Relaxed surfaces of InSbHf2Ni2 (I-42d)

Miller indices refer to the conventional cell with roughly a = 6.1 Å, c = 12.2 Å. A slab's termination, or an adsorbate's site, needn't be the most stable one. Unless it was free, the lattice is the bulk crystal's, which may come from another functional.

A (112) slab (12 Hf, 6 In, 12 Ni and 6 Sb atoms), relaxed in r2SCAN with the first 12 atoms held:
36
Lattice="7.4448 0 0 0 8.5844 0 0 0 23.7996" pbc="T T F"
Hf 7.41 4.292 11.007
Hf 3.687 6.438 11.007
Hf 0.056 0 11.071
Hf 3.778 2.146 11.071
Ni 1.278 2.19 11.88
Ni 5.001 8.54 11.88
Ni 4.95 4.336 11.952
Ni 1.227 6.394 11.952
In 2.496 0 12.793
In 6.218 2.146 12.793
Sb 2.496 4.292 12.793
Sb 6.218 6.438 12.793
Hf 6.167 2.178 7.602
Hf 2.526 4.325 7.621
Hf 6.248 6.405 7.621
Hf 2.445 8.552 7.602
Ni 0.028 4.256 8.323
Ni 3.75 6.475 8.323
Ni 7.427 0.038 8.36
Ni 3.705 2.108 8.36
Sb 1.256 2.15 9.278
In 4.96 4.295 9.303
In 1.238 6.435 9.303
Sb 4.979 8.58 9.278
Hf 4.952 0.016 14.555
Hf 1.23 2.13 14.555
Hf 5.011 4.262 14.591
Hf 1.289 6.469 14.591
Ni 2.513 4.261 15.345
Ni 6.235 6.47 15.345
Ni 2.489 0.03 15.472
Ni 6.211 2.116 15.472
Sb 3.722 2.154 16.19
In 0.041 4.32 16.157
In 3.763 6.411 16.157
Sb 0 8.576 16.19

A (001) slab (8 Hf, 4 In, 8 Ni and 4 Sb atoms), relaxed in r2SCAN:
24
Lattice="6.0701 0 0 0 6.0701 0 0 0 27.1658" pbc="T T F"
Ni 1.57 4.484 7.753
In 5.998 0.075 8.817
Sb 3.12 2.956 8.965
Hf 2.993 6.044 9.074
Hf 0.03 3.075 9.154
Ni 1.565 1.506 10.567
Ni 4.489 4.573 10.566
Hf 0 6.065 11.961
Sb 3.032 0.003 12.105
Hf 3.019 3.041 12.091
In 6.058 3.032 12.095
Ni 4.547 1.456 13.579
Ni 1.512 4.614 13.587
In 3.023 3.038 15.071
Hf 6.054 3.029 15.075
Sb 6.067 6.067 15.061
Hf 3.035 0.006 15.205
Ni 1.454 1.497 16.6
Ni 4.6 4.564 16.599
Hf 3.065 2.995 18.012
Hf 6.028 0.026 18.092
Sb 0.085 3.114 18.201
In 2.963 5.995 18.349
Ni 4.605 1.586 19.413

A (110) slab (12 Hf, 6 In, 12 Ni and 6 Sb atoms), relaxed in r2SCAN:
36
Lattice="7.4448 0 0 -2.4955 7.0141 0 0 0 25.8189" pbc="T T F"
Sb -1.224 3.478 7.401
In 3.64 0.057 7.517
Hf 1.214 1.728 7.55
Ni -1.294 6.125 7.636
Ni 3.682 2.68 7.717
Hf 3.767 5.247 7.689
Ni 0.037 2.647 9.639
In 0.01 0.028 9.743
Hf 5.014 1.76 9.658
Sb 2.445 3.497 9.716
Hf -0.067 5.26 9.671
Ni 2.48 6.09 9.694
Ni 3.701 2.599 11.794
In -1.232 3.503 11.835
Hf 3.771 5.223 11.828
Sb 1.234 7.013 11.815
Hf 1.21 1.778 11.852
Ni -1.219 6.166 11.901
Ni 2.504 6.166 13.918
Hf 4.932 1.778 13.967
Ni -0.021 2.599 14.025
In 2.491 3.503 13.984
Hf 0.049 5.223 13.991
Sb -2.489 7.013 14.004
In 3.732 0.028 16.076
Sb 6.168 3.497 16.103
Hf 3.655 5.26 16.147
Ni -1.243 6.09 16.125
Hf 1.292 1.76 16.161
Ni 3.76 2.647 16.18
Ni -0.041 2.68 18.102
Hf 0.045 5.247 18.13
Ni 2.428 6.125 18.183
In 7.362 0.057 18.302
Hf 4.937 1.728 18.269
Sb 2.498 3.478 18.418

A (101) slab (16 Hf, 8 In, 16 Ni and 8 Sb atoms), relaxed in r2SCAN:
48
Lattice="6.0701 0 0 0 13.596 0 0 0 25.8631" pbc="T T F"
Ni 1.671 10.01 7.682
Sb 3.238 8.057 8.01
Sb 0.094 1.406 8.096
Hf 3.075 1.523 8.449
Hf 0.077 8.274 8.436
Ni 1.51 6.185 8.914
Ni 4.501 13.052 8.936
In 3.02 4.167 9.434
In 6.044 11.019 9.381
Hf 6.009 4.052 9.552
Hf 3.01 10.881 9.587
Ni 1.458 2.067 10.286
Ni 4.516 8.856 10.251
Hf 2.985 6.79 10.819
Hf 6.015 13.586 10.841
In 6.016 6.75 10.936
In 2.966 13.575 10.96
Ni 4.539 4.733 11.613
Ni 1.504 11.535 11.621
Hf 3.021 2.711 12.206
Hf 6.066 9.507 12.174
Sb 6.044 2.732 12.286
Sb 3.021 9.529 12.278
Ni 4.58 0.696 12.942
Ni 1.545 7.491 12.921
Sb 3.009 5.456 13.577
Sb 6.056 12.255 13.585
Hf 6.056 5.477 13.657
Hf 3.031 12.276 13.689
Ni 4.539 10.249 14.242
Ni 1.504 3.454 14.25
In 2.981 1.437 14.927
In 6.001 8.208 14.903
Hf 6.02 1.397 15.044
Hf 2.98 8.198 15.022
Ni 4.493 6.12 15.577
Ni 1.481 12.928 15.612
Hf 2.974 4.136 16.311
Hf 6.045 10.903 16.276
In 6.055 4.02 16.429
In 3.009 10.764 16.482
Ni 4.545 2.002 16.949
Ni 1.466 8.731 16.927
Hf 0.04 6.664 17.414
Hf 3.112 13.51 17.427
Sb 3.129 6.781 17.767
Sb 0.203 0.13 17.854
Ni 4.706 11.773 18.181

A (102) slab (20 Hf, 10 In, 20 Ni and 10 Sb atoms), relaxed in r2SCAN:
60
Lattice="6.0701 0 0 0 17.1869 0 0 0 23.682" pbc="T T F"
Sb 0.064 4.348 7.421
Sb 0.05 8.629 7.402
In 6.007 17.146 7.446
In 6.003 12.877 7.499
Hf 3.058 0.039 7.625
Ni 4.551 2.196 7.611
Ni 4.58 6.477 7.647
Hf 3.042 8.578 7.628
Hf 3.095 12.869 7.562
Hf 3.041 4.33 7.694
Ni 4.492 10.704 7.7
Ni 4.441 15.028 7.726
Hf 0.005 2.136 9.594
Ni 1.596 12.886 9.649
Hf 6.062 15.007 9.644
In 3.032 2.144 9.721
Ni 1.496 4.306 9.707
In 3.012 6.459 9.728
Hf 6.051 6.506 9.692
Ni 1.546 8.641 9.671
Hf 6.053 10.737 9.707
Sb 3.016 10.758 9.724
Sb 3.008 15.044 9.732
Ni 1.54 17.154 9.693
Sb 0.01 0.013 11.834
Ni 4.627 2.157 11.841
Sb 0.01 4.302 11.848
Hf 3.055 4.272 11.815
Hf 3.053 8.571 11.823
Ni 4.492 10.751 11.841
In 0.012 12.897 11.819
Ni 4.556 15.09 11.806
Hf 3.055 0.043 11.867
Ni 4.556 6.412 11.876
In 0.012 8.605 11.863
Hf 3.053 12.931 11.859
Sb 3.008 6.457 13.95
Ni 1.496 0.008 13.975
In 3.032 2.171 13.961
Ni 1.54 4.348 13.989
Hf 6.062 6.495 14.038
Ni 1.596 8.616 14.033
Sb 3.016 10.744 13.958
Hf 6.053 10.765 13.975
Ni 1.546 12.861 14.011
In 3.012 15.042 13.954
Hf 6.051 14.996 13.99
Hf 0.005 2.179 14.088
Ni 4.441 6.474 15.956
Ni 4.492 10.798 15.982
Ni 4.58 15.025 16.035
Hf 3.041 17.172 15.988
Ni 4.551 2.119 16.071
Hf 3.058 4.276 16.057
Hf 3.095 8.632 16.12
Hf 3.042 12.924 16.054
In 6.007 4.356 16.236
In 6.003 8.625 16.183
Sb 0.05 12.873 16.28
Sb 0.064 17.154 16.261

A (100) slab (16 Hf, 8 In, 16 Ni and 8 Sb atoms), relaxed in r2SCAN:
48
Lattice="6.0701 0 0 0 12.1658 0 0 0 27.2653" pbc="T T F"
Ni 4.632 1.463 7.693
Ni 1.463 4.666 7.82
In 3.068 3.052 8.899
In 0.103 12.059 8.943
Sb 5.989 6.162 8.996
Sb 2.979 9.148 9.015
Hf 3.088 0.024 9.117
Hf 0.036 2.973 9.113
Hf 3.041 6.103 9.208
Hf 5.971 9.128 9.228
Ni 1.553 1.502 10.627
Ni 4.593 4.57 10.601
Ni 1.481 7.616 10.605
Ni 4.51 10.634 10.644
Hf 3.041 3.091 12.043
Sb 0.009 3.04 12.104
Hf 6.054 6.137 12.099
Hf 3.037 9.067 12.118
Hf 0.013 12.11 12.071
Sb 3.042 12.16 12.128
In 3.022 6.083 12.171
In 6.066 9.125 12.2
Ni 4.564 1.519 13.544
Ni 1.449 4.558 13.624
Ni 1.586 10.641 13.641
Ni 4.541 7.602 13.721
In 0.013 0 15.094
In 3.039 3.042 15.065
Hf 6.069 2.984 15.148
Sb 6.063 6.077 15.137
Hf 3.052 0.054 15.166
Hf 3.022 6.027 15.194
Sb 3.026 9.122 15.162
Hf 6.064 9.174 15.222
Ni 4.595 4.551 16.621
Ni 1.482 7.584 16.638
Ni 1.554 1.533 16.661
Ni 4.512 10.653 16.665
Hf 3.134 3.045 18.037
Hf 6.064 0.02 18.057
Hf 6.017 6.107 18.149
Hf 2.999 9.056 18.152
Sb 3.117 0.079 18.27
Sb 0.056 3.065 18.251
In 2.932 5.976 18.323
In 6.037 9.135 18.366
Ni 1.572 10.749 19.446
Ni 4.473 7.546 19.572

A (103) slab (32 Hf, 16 In, 32 Ni and 16 Sb atoms), relaxed in r2SCAN:
96
Lattice="6.0701 0 0 0 21.9002 0 0 0 28.488" pbc="T T F"
Ni 4.577 9.767 7.655
In 0.118 11.829 7.716
In 3.157 0.846 7.796
Hf 3.166 11.771 8.119
Hf 0.166 0.732 8.167
Ni 1.51 2.937 8.431
Ni 4.564 13.943 8.417
Sb 3.064 5.1 8.654
Sb 0.041 16.094 8.652
Hf 6.036 5.053 8.906
Hf 3.009 16.036 8.906
Ni 1.489 7.126 9.255
Ni 4.531 18.113 9.266
Sb 2.993 9.185 9.569
Hf 6.053 9.302 9.589
Sb 6.044 20.163 9.594
Hf 2.984 20.285 9.587
Ni 4.562 0.374 10.101
Ni 1.542 11.342 10.053
Hf 6.053 13.482 10.33
Hf 3.001 2.521 10.368
In 6.029 2.524 10.49
In 3.007 13.505 10.483
Ni 4.508 4.639 10.886
Ni 1.479 15.611 10.882
Hf 2.99 6.759 11.304
In 6.014 6.772 11.308
In 2.988 17.746 11.313
Hf 6.032 17.733 11.316
Ni 4.543 8.916 11.679
Ni 1.522 19.872 11.704
Sb 6.066 10.984 12.13
Sb 3.033 0.029 12.16
Hf 6.069 0.029 12.202
Hf 3.034 10.981 12.156
Ni 4.611 13.081 12.539
Ni 1.568 2.122 12.563
Hf 6.067 4.204 12.941
Hf 3.039 15.169 12.939
Sb 3.024 4.226 12.982
Sb 6.066 15.182 12.97
Ni 1.502 6.287 13.427
Ni 4.543 17.242 13.435
In 3.025 8.437 13.807
Hf 6.063 8.423 13.773
Hf 3.032 19.373 13.797
In 6.067 19.387 13.838
Ni 1.455 10.557 14.225
Ni 4.49 21.502 14.263
Hf 3.028 1.736 14.715
In 6.06 1.722 14.681
In 3.032 12.671 14.65
Hf 6.067 12.686 14.691
Ni 4.537 3.871 15.061
Ni 1.508 14.817 15.053
Sb 6.059 5.932 15.506
Hf 3.032 5.954 15.547
Hf 0.004 16.89 15.549
Sb 3.031 16.877 15.518
Ni 4.603 8.037 15.925
Ni 1.576 18.978 15.949
Hf 3.034 10.129 16.286
Sb 6.068 10.129 16.328
Hf 6.069 21.077 16.332
Sb 3.031 21.075 16.358
Ni 1.508 1.242 16.809
Ni 4.557 12.187 16.784
In 2.979 3.387 17.18
Hf 6.025 3.399 17.184
Hf 2.997 14.326 17.172
In 6.023 14.313 17.175
Ni 1.473 5.519 17.602
Ni 4.514 16.447 17.606
In 2.994 7.635 17.998
In 6.042 18.554 18.005
Hf 6.036 7.638 18.12
Hf 3.018 18.577 18.158
Ni 1.527 9.785 18.387
Ni 4.577 20.717 18.435
Hf 3.018 0.856 18.899
Sb 6.028 0.974 18.919
Hf 6.019 11.774 18.901
Sb 3.009 11.895 18.894
Ni 4.524 3.033 19.233
Ni 1.496 13.946 19.222
Hf 3.001 5.105 19.582
Hf 6.044 16.023 19.582
Sb 0.029 5.059 19.833
Sb 3.076 15.965 19.836
Ni 4.545 7.221 20.057
Ni 1.529 18.116 20.071
Hf 3.201 9.427 20.32
Hf 0.131 20.287 20.369
In 0.122 9.313 20.692
Ni 1.542 0.392 20.833
In 3.153 20.23 20.772

A (111) slab (24 Hf, 12 In, 24 Ni and 12 Sb atoms), relaxed in r2SCAN with the first 28 atoms held:
72
Lattice="8.5844 0 0 -4.2922 12.9007 0 0 0 27.1615" pbc="T T F"
Hf 4.292 1.388 11.548
Hf 0 1.492 11.585
In -2.146 7.89 11.566
Sb 2.146 7.89 11.566
Ni 6.394 2.889 12.03
Ni 2.19 2.859 12.114
In 0 4.308 12.578
Sb 4.292 4.308 12.578
Hf -2.146 10.706 12.56
Hf 2.146 10.811 12.597
Ni 4.336 12.207 13.042
Ni -0.044 12.178 13.126
Sb 2.146 0.726 13.59
In 6.438 0.726 13.59
Hf 0 7.124 13.572
Hf 4.292 7.229 13.608
Ni -2.102 8.596 14.138
Ni 2.102 8.625 14.054
Hf 6.438 3.542 14.583
Hf 2.146 3.647 14.62
Sb 0 10.045 14.602
In 4.292 10.045 14.602
Ni -0.044 5.014 15.15
Ni 4.336 5.043 15.066
Hf 4.292 0.064 15.632
Sb -2.146 6.462 15.614
In 2.146 6.462 15.614
Hf 4.292 12.86 15.595
Hf 4.272 2.821 7.622
Hf 0.014 2.814 7.72
Ni 2.113 4.187 8.103
Ni 6.458 4.135 8.177
Sb -0.012 5.786 8.405
In 4.287 5.617 8.476
Hf 2.117 12.107 8.607
Hf -2.113 12.196 8.597
Ni -0.038 0.649 9.031
Ni 4.332 0.667 8.969
Hf -0.038 8.631 9.511
In 2.164 2.076 9.604
Sb 6.421 2.074 9.584
Hf 4.324 8.591 9.562
Ni -2.179 10.034 9.961
Ni 2.18 9.989 10.021
Hf 2.109 4.971 10.523
Hf 6.47 5.061 10.542
In -0.004 11.436 10.578
Sb 4.299 11.452 10.557
Ni 0.037 6.499 11.004
Ni 4.256 6.47 11.06
Ni 6.474 1.43 16.147
Ni 2.112 1.483 16.096
Sb -0.023 2.85 16.568
In 4.319 2.881 16.573
Hf 2.16 9.335 16.651
Hf -2.178 9.37 16.675
Ni 0.012 10.769 17.054
Ni 4.26 10.755 17.174
Hf 4.26 5.695 17.641
In -2.144 12.142 17.601
Hf 0.032 5.743 17.684
Sb 2.124 12.174 17.741
Ni -2.181 7.118 18.079
Ni 2.173 7.159 18.199
Hf 2.16 2.213 18.516
Sb 4.291 8.544 18.545
In -0.024 8.568 18.497
Hf 6.425 2.068 18.594
Ni 0.011 3.518 18.966
Ni 4.277 3.56 19.069
In 6.456 4.887 19.545
Sb 2.14 4.921 19.609

A (213) slab (20 Hf, 10 In, 20 Ni and 10 Sb atoms), relaxed in r2SCAN with the first 23 atoms held:
60
Lattice="7.4448 0 0 2.4746 13.3457 0 0 0 26.8123" pbc="T T F"
In 2.496 6.44 11.417
Hf 3.687 13.121 11.386
Ni 4.95 10.844 11.745
Hf 5.026 1.829 12.012
In 6.218 8.51 11.981
Ni 8.672 12.83 12.286
Sb 2.496 10.581 12.545
Hf 1.304 3.9 12.576
Ni 2.526 1.574 12.78
Hf 4.935 5.987 13.078
Sb 6.218 12.652 13.109
Ni 6.249 3.73 13.367
Hf 8.658 8.058 13.642
In 7.466 1.377 13.673
Ni 2.475 5.782 14.001
In 3.743 3.447 14.237
Hf 5.026 10.112 14.268
Ni 6.198 7.767 14.542
Sb 7.466 5.518 14.801
Hf 8.748 12.182 14.832
Ni 2.526 9.857 15.036
Hf 2.461 0.924 15.334
Sb 3.743 7.589 15.365
Hf 2.581 11.916 7.917
Hf 3.691 0.725 8.213
Ni 7.525 11.801 8.406
Sb 8.714 9.363 8.542
Hf 7.405 2.785 8.648
Ni 1.247 0.578 8.876
In 5.066 11.458 9.133
Hf 3.691 4.891 9.215
Ni 4.931 2.627 9.431
Hf 7.486 6.936 9.726
In 6.186 0.321 9.773
Ni 1.224 4.599 9.947
Hf 3.792 8.939 10.229
Sb 2.486 2.357 10.318
Ni 5.003 6.653 10.481
Hf 7.447 11.031 10.827
Sb 6.227 4.404 10.855
Ni 8.742 8.767 11.131
Ni 6.236 11.969 15.587
Hf 6.169 2.944 15.944
In 7.515 9.636 15.887
Ni 7.433 0.721 16.245
Hf 2.537 5.035 16.541
In 3.697 11.798 16.502
Ni 3.691 2.722 16.802
Hf 6.259 7.184 17.124
Sb 4.96 0.45 17.154
Ni 7.476 4.843 17.245
Sb 1.236 2.582 17.494
Hf 2.535 9.253 17.598
Ni 3.77 6.995 17.84
Hf 6.229 11.282 17.944
In 5.009 4.668 18.042
Ni 7.415 8.992 18.452
In 1.304 6.731 18.624
Ni 3.912 10.945 18.917
Sb 5.024 8.769 19.345
